Relaxed surfaces of VFO2 (P3121)

Miller indices refer to the conventional cell with roughly a = 5.1 Å, c = 13.1 Å. A slab's termination, or an adsorbate's site, needn't be the most stable one. Unless it was free, the lattice is the bulk crystal's, which may come from another functional.

A (01-14) slab (30 F, 60 O and 30 V atoms), relaxed in r2SCAN+U with the first 36 atoms held:
120
Lattice="5.0262 0 0 0 21.5649 0 0 0 27.8588" pbc="T T F"
O 4.437 6.232 12.388
O 2.343 9.976 12.426
O 4.302 13.496 12.417
F 2.337 17.045 12.397
O 2.236 2.682 12.466
F 4.42 20.717 12.454
O 4.749 3.334 12.825
F 1.907 6.865 12.837
F 4.85 10.537 12.894
O 1.789 14.086 12.874
O 4.856 17.605 12.865
O 1.924 21.35 12.903
V 3.321 13.578 13.794
V 3.556 2.897 13.885
F 2.865 4.766 13.929
O 3.827 8.303 13.875
V 3.176 10.043 13.855
F 3.725 15.548 13.929
O 2.96 19.12 13.855
O 3.827 1.228 13.984
V 3.556 6.634 13.973
O 2.96 11.976 14.004
V 3.176 21.053 14.004
V 3.321 17.519 14.064
F 1.907 2.667 15.022
O 4.749 6.197 15.034
O 1.924 9.746 14.956
O 4.856 13.491 14.994
O 1.789 17.01 14.985
F 4.85 20.559 14.965
O 2.236 6.849 15.393
F 4.42 10.379 15.405
O 4.302 17.6 15.442
O 2.343 21.12 15.433
O 4.437 3.299 15.471
F 2.337 14.051 15.462
O 2.46 2.76 7.188
F 4.283 13.411 7.278
F 3.738 10.036 7.642
F 4.857 3.625 7.666
O 1.992 14.557 7.725
O 3.735 18.107 7.712
F 3.016 20.675 7.738
O 3.437 7.389 7.825
V 3.342 3.186 8.398
V 3.256 14.081 8.509
O 2.847 4.932 8.682
O 4.119 15.652 8.733
O 4.047 1.397 8.78
O 2.689 12.211 8.832
V 3.588 17.26 9.024
V 3.461 6.47 9.095
V 3.167 10.686 9.117
V 3.587 21.436 9.162
F 1.905 17.274 9.659
O 0.051 6.481 9.785
O 1.819 9.855 9.81
O 2.038 2.738 9.853
F 4.915 13.459 9.912
O 4.904 20.647 9.894
F 4.579 3.472 10.314
O 4.388 10.644 10.305
O 2.361 14.199 10.336
O 4.554 17.957 10.294
O 2.317 21.473 10.309
F 2.441 7.202 10.405
V 1.134 2.927 11.217
F 0.327 1.25 11.333
O 1.401 4.842 11.321
V 0.777 10.038 11.284
V 1.07 13.901 11.321
O 0.406 15.656 11.273
V 0.769 6.353 11.422
O 0.402 8.492 11.45
F 1.345 12.011 11.383
V 0.999 20.815 11.376
V 0.663 17.283 11.514
O 1.421 19.27 11.457
V 0.663 13.813 16.345
O 0.402 1.039 16.409
V 0.769 3.178 16.437
O 1.421 11.826 16.402
O 1.401 4.689 16.538
F 0.327 8.281 16.526
V 0.999 10.281 16.483
V 1.07 17.195 16.538
F 1.345 19.085 16.476
V 1.134 6.604 16.641
O 0.406 15.44 16.586
V 0.777 21.058 16.575
F 2.441 2.33 17.454
F 4.579 6.059 17.545
O 2.317 9.623 17.55
O 2.361 16.897 17.522
O 4.554 13.139 17.565
O 4.388 20.452 17.554
F 4.915 17.638 17.947
O 2.038 6.793 18.006
O 4.904 10.449 17.965
O 1.819 21.241 18.049
O 0.051 3.05 18.074
F 1.905 13.822 18.199
V 3.587 9.66 18.697
V 3.167 20.41 18.742
V 3.461 3.061 18.764
V 3.588 13.836 18.835
O 2.689 18.885 19.026
O 4.047 8.135 19.079
O 4.119 15.444 19.126
O 2.847 4.599 19.177
V 3.256 17.015 19.35
V 3.342 6.345 19.461
O 3.437 2.142 20.033
F 3.016 10.421 20.121
O 3.735 12.989 20.146
O 1.992 16.539 20.134
F 4.857 5.906 20.193
F 3.738 21.06 20.217
F 4.283 17.685 20.581
O 2.46 6.771 20.671

A (01-14) slab (30 F, 60 O and 30 V atoms), relaxed in r2SCAN+U with the first 36 atoms held:
120
Lattice="5.0262 0 0 0 21.5649 0 0 0 27.0422" pbc="T T F"
F 2.337 2.509 11.989
F 4.42 6.181 12.045
O 4.437 13.261 11.979
O 2.343 17.005 12.017
O 4.302 20.524 12.008
O 2.236 9.711 12.057
O 4.749 10.363 12.417
F 1.907 13.893 12.428
O 4.856 3.069 12.457
O 1.924 6.814 12.495
F 4.85 17.565 12.485
O 1.789 21.115 12.466
O 2.96 4.584 13.447
V 3.176 17.072 13.446
V 3.321 20.606 13.386
F 3.725 1.012 13.521
V 3.556 9.926 13.477
F 2.865 11.794 13.521
O 3.827 15.332 13.467
V 3.176 6.517 13.596
O 3.827 8.257 13.576
V 3.556 13.663 13.565
O 2.96 19.004 13.596
V 3.321 2.982 13.656
O 1.924 16.775 14.547
O 1.789 2.474 14.576
F 4.85 6.023 14.557
F 1.907 9.695 14.614
O 4.749 13.226 14.626
O 4.856 20.519 14.586
O 4.302 3.064 15.034
O 2.343 6.584 15.025
O 2.236 13.877 14.985
F 4.42 17.408 14.997
O 4.437 10.328 15.063
F 2.337 21.08 15.054
F 0.252 6.46 6.649
F 2.42 9.645 6.832
F 4.131 14.16 6.983
O 3.864 3.549 7.251
O 1.7 13.475 7.252
F 2.729 6.079 7.513
O 3.757 16.702 7.545
O 1.745 21.396 7.466
O 3.267 19.313 7.858
V 4.234 6.76 7.964
O 3.366 11.665 8.043
O 3.991 1.011 8.137
O 4.188 8.451 8.135
V 3.034 13.404 8.053
V 3.164 9.968 8.373
V 2.979 21.043 8.373
V 3.591 2.636 8.503
V 3.257 17.753 8.602
F 1.901 2.743 9.072
O 4.886 6.12 9.312
O 1.719 17.148 9.326
O 1.904 9.718 9.365
O 4.88 13.477 9.449
F 4.941 20.5 9.523
F 2.418 14.017 9.673
F 4.41 10.304 9.812
O 4.506 3.279 9.873
O 2.302 6.917 9.944
O 4.323 17.71 10.009
O 2.365 21.053 9.968
O 0.529 1.143 10.828
V 0.773 17.21 10.78
V 1.119 6.465 10.891
F 0.352 8.264 10.912
O 1.312 11.811 10.882
V 0.609 13.688 10.854
O 1.371 4.7 10.973
O 0.496 15.509 10.953
V 0.848 21.095 11.023
V 0.708 3.06 11.103
V 1.003 10.199 11.074
F 1.295 18.999 11.066
V 0.708 20.528 15.939
V 0.848 2.493 16.019
F 1.295 4.59 15.976
V 1.003 13.39 15.968
O 0.496 8.079 16.089
F 0.352 15.325 16.131
O 1.371 18.889 16.069
O 0.529 0.881 16.214
V 0.609 9.901 16.188
O 1.312 11.778 16.16
V 1.119 17.124 16.151
V 0.773 6.379 16.262
O 4.323 5.879 17.034
O 2.365 2.536 17.075
O 2.302 16.672 17.098
F 4.41 13.285 17.23
O 4.506 20.309 17.169
F 2.418 9.571 17.369
F 4.941 3.089 17.519
O 4.88 10.111 17.593
O 1.719 6.44 17.716
O 1.904 13.871 17.678
O 4.886 17.469 17.73
F 1.901 20.845 17.97
V 3.257 5.836 18.44
V 3.591 20.953 18.539
V 2.979 2.546 18.669
V 3.164 13.621 18.669
O 3.991 1.012 18.905
O 4.188 15.138 18.908
V 3.034 10.185 18.989
O 3.366 11.923 18.999
V 4.234 16.828 19.078
O 3.267 4.276 19.184
O 3.757 6.887 19.497
F 2.729 17.509 19.529
O 1.745 2.192 19.576
O 1.7 10.113 19.79
O 3.864 20.04 19.791
F 4.131 9.429 20.059
F 2.42 13.944 20.21
F 0.252 17.128 20.393

A (10-11) slab (18 F, 36 O and 18 V atoms), relaxed in r2SCAN+U with the first 27 atoms held:
72
Lattice="5.0262 0 0 2.5131 13.4478 0 0 0 27.4884" pbc="T T F"
V 5.689 3.645 11.54
O 4.437 2.505 11.584
F 2.337 4.709 11.726
O 5.473 9.158 11.971
F 1.907 2.264 12.321
O 7.262 13.416 12.336
V 3.556 1.11 12.439
F 3.725 6.617 12.701
V 3.556 12.124 12.963
F 6.933 10.97 13.08
O 4.749 13.266 13.065
O 5.473 4.076 13.43
F 2.337 8.525 13.675
O 4.437 10.729 13.818
V 5.689 9.589 13.861
O 3.827 1.7 14.003
O 4.856 8.244 14.349
O 1.789 6.043 14.41
V 3.321 7.073 14.623
F 2.865 12.636 14.76
V 5.834 4.752 14.898
O 4.302 5.782 15.11
O 2.343 3.581 15.171
O 6.34 10.125 15.517
O 1.924 1.096 15.703
V 3.176 2.236 15.659
F 4.85 3.3 15.845
F 5.574 3.202 7.204
O 6.364 12.78 7.261
F 3.147 10.663 7.909
O 2.452 1.382 8.108
V 1.067 2.223 8.52
V 6.015 13.331 8.672
O 4.907 1.116 8.918
F 4.44 12.454 9.036
O 3.001 5.427 9.257
F 4.936 9.864 9.501
V 3.134 10.898 9.629
O 6.933 12.058 9.691
O 1.348 3.186 9.894
O 2.326 9.529 10.057
O 4.365 7.445 10.166
V 5.75 8.459 10.527
F 2.908 0.671 10.706
V 3.293 6.073 10.65
O 1.802 7.175 10.828
O 4.854 4.994 11.065
O 3.788 11.492 11.422
O 2.793 7.705 16.155
F 4.385 0.811 16.396
O 4.75 12.068 16.51
V 3.555 13.179 16.491
F 1.258 5.268 16.793
F 4.535 9.311 17.134
V 6.143 10.71 17.154
O 2.267 11.864 17.197
O 2.983 2.639 17.502
V 3.227 8.103 17.773
O 2.156 9.349 18.046
O 1.132 0.421 18.147
F 4.9 7.208 18.196
O 4.572 4.614 18.529
O 2.455 6.834 18.626
F 5.319 11.013 18.69
V 3.468 3.416 18.885
V 6.053 5.693 18.98
O 2.059 4.251 19.473
V 0.401 0.771 19.722
O 4.319 2.186 19.814
O 7.133 12.954 20.155
O 5.637 6.149 20.412
F 1.687 1.053 20.845

A (10-10) slab (18 F, 36 O and 18 V atoms), relaxed in r2SCAN+U with the first 32 atoms held:
72
Lattice="5.0262 0 0 0 12.7239 0 0 0 28.1667" pbc="T T F"
O 1.924 0.011 11.633
F 4.85 6.362 11.603
V 3.176 5.295 11.771
F 0.351 2.121 11.907
F 1.212 8.483 11.907
V 3.176 11.67 12.043
O 1.924 4.231 12.181
F 4.85 10.603 12.211
O 2.343 10.556 12.94
F 4.42 4.241 12.957
V 1.043 3.188 13.442
O 2.96 6.315 13.419
O 3.827 12.713 13.436
V 0.807 9.536 13.578
O 2.236 2.073 13.714
O 4.302 8.493 13.71
O 4.749 2.168 14.452
O 1.789 8.472 14.457
V 3.321 7.429 14.589
V 3.556 1.054 14.725
O 1.314 4.252 14.731
O 0.447 10.651 14.747
F 1.907 0 15.21
O 4.856 6.409 15.227
O 4.437 0.011 15.986
F 2.337 6.362 15.955
V 0.663 5.295 16.124
F 2.865 2.121 16.26
F 3.725 8.483 16.26
V 0.663 11.67 16.396
O 4.437 4.231 16.534
F 2.337 10.603 16.564
F 0.942 11.688 6.394
O 3.862 0.161 7.557
F 3.126 3.527 7.72
V 4.982 11.813 7.802
O 4.17 10.249 8.052
O 0.417 6.376 9.066
O 0.99 12.453 9.133
O 1.86 8.549 9.193
O 4.952 2.1 9.271
V 3.563 2.988 9.295
V 3.293 9.478 9.408
O 2.336 1.981 9.997
V 0.846 7.337 10.23
O 4.373 8.491 10.176
O 3.828 4.28 10.315
O 2.955 10.777 10.397
V 0.973 0.928 10.452
O 2.358 6.411 10.811
F 4.346 0.153 10.885
F 1.974 4.218 17.321
O 4.834 10.601 17.298
O 0.453 6.249 17.745
O 1.41 12.603 17.821
V 3.364 3.143 17.932
O 1.72 8.521 17.856
O 4.915 2.117 18.047
V 3.263 9.564 17.966
O 2.38 2.124 18.737
O 4.26 8.365 18.781
V 0.717 0.949 18.937
V 0.844 7.561 18.895
O 3.848 4.205 19.18
O 2.872 10.504 19.157
F 4.346 0.013 19.345
O 2.168 6.357 19.514
V 3.324 5.472 20.353
F 1.247 8.449 20.376
F 1.182 1.077 20.598
F 4.774 6.438 20.657
O 2.711 4.832 21.649

A (0001) slab (12 F, 24 O and 12 V atoms), relaxed in r2SCAN+U with the first 22 atoms held:
48
Lattice="5.0262 0 0 0 8.7056 0 0 0 27.3786" pbc="T T F"
O 0.447 2.84 11.521
O 2.96 7.193 11.521
F 4.85 0.304 11.569
O 2.343 1.033 11.616
F 2.337 4.657 11.569
O 4.856 5.386 11.616
V 0.807 1.671 12.636
V 3.321 6.023 12.636
F 1.212 0 13.689
O 4.302 1.803 13.679
O 1.789 2.55 13.7
F 3.725 4.353 13.689
O 1.789 6.156 13.679
O 4.302 6.902 13.7
V 3.321 2.682 14.743
V 0.807 7.035 14.743
O 4.856 3.32 15.763
F 2.337 4.048 15.81
O 2.343 7.673 15.763
F 4.85 8.401 15.81
O 2.96 1.513 15.857
O 0.447 5.865 15.857
O 3.579 2.846 7.15
F 0.13 7.625 7.177
O 2.532 6.815 7.442
V 1.313 7.176 8.349
V 3.395 2.858 8.707
F 1.683 3.103 9.195
O 3.952 1.389 9.395
O 4.338 4.129 9.442
O 1.312 5.729 9.438
O 1.902 8.5 9.391
F 4.355 7.578 9.608
V 3.224 0.125 10.482
V 0.656 4.546 10.508
V 0.711 4.228 16.896
V 3.169 8.513 16.871
F 1.841 5.481 17.771
O 1.825 0.224 17.936
O 3.825 7.329 17.94
O 1.439 2.963 17.984
O 4.416 4.558 17.988
F 4.196 1.25 18.184
V 0.882 1.495 18.671
V 3.826 5.883 19.03
O 0.019 6.243 19.937
O 1.066 1.506 20.228
F 2.643 5.433 20.201
